Relaxed crystal structures

NaTlGa2Se4 (I422), relaxed in r2SCAN+rVV10:
{"group": "I422", "cell": {"a": 7.807, "c": 6.393}, "sites": [["Tl", "2a", 0, 0, 0], ["Na", "2b", 0, 0, 0.5], ["Ga", "4c", 0, 0.5, 0], ["Se", "8j", 0.1661, 0.6661, 0.25]]}

Ga2Al2SeS3 (P3m1), relaxed in r2SCAN+rVV10:
{"group": "P3m1", "cell": {"a": 3.618, "c": 15.794}, "sites": [["S", "1c", "2/3", "1/3", 0.1016], ["Al", "1b", "1/3", "2/3", 0.165], ["Ga", "1b", "1/3", "2/3", 0.3225], ["Se", "1c", "2/3", "1/3", 0.4006], ["S", "1b", "1/3", "2/3", 0.6091], ["Al", "1c", "2/3", "1/3", 0.6725], ["Ga", "1c", "2/3", "1/3", 0.8306], ["S", "1b", "1/3", "2/3", 0.8985]]}

Ga2Al2Te3Se (P3m1), relaxed in r2SCAN+rVV10:
{"group": "P3m1", "cell": {"a": 3.993, "c": 16.902}, "sites": [["Se", "1c", "2/3", "1/3", 0.0985], ["Al", "1b", "1/3", "2/3", 0.1582], ["Ga", "1b", "1/3", "2/3", 0.3047], ["Te", "1c", "2/3", "1/3", 0.3818], ["Te", "1b", "1/3", "2/3", 0.5939], ["Al", "1c", "2/3", "1/3", 0.6707], ["Ga", "1c", "2/3", "1/3", 0.8171], ["Te", "1b", "1/3", "2/3", 0.8943]]}

GaSi2Se (P-3m1), relaxed in r2SCAN+rVV10:
{"group": "P-3m1", "cell": {"a": 3.813, "c": 14.238}, "sites": [["Si", "2c", 0, 0, 0.0827], ["Si", "2d", "1/3", "2/3", 0.1382], ["Ga", "2d", "1/3", "2/3", 0.3061], ["Se", "2d", "2/3", "1/3", 0.385]]}

Ga2HfSe4 (R3m), relaxed in r2SCAN+rVV10:
{"group": "R3m", "cell": {"a": 3.753, "c": 42.654}, "sites": [["Hf", "3a", 0, 0, 0], ["Se", "3a", 0, 0, 0.7032], ["Se", "3a", 0, 0, 0.2968], ["Se", "3a", 0, 0, 0.4447], ["Se", "3a", 0, 0, 0.556], ["Ga", "3a", 0, 0, 0.8052], ["Ga", "3a", 0, 0, 0.8622]]}
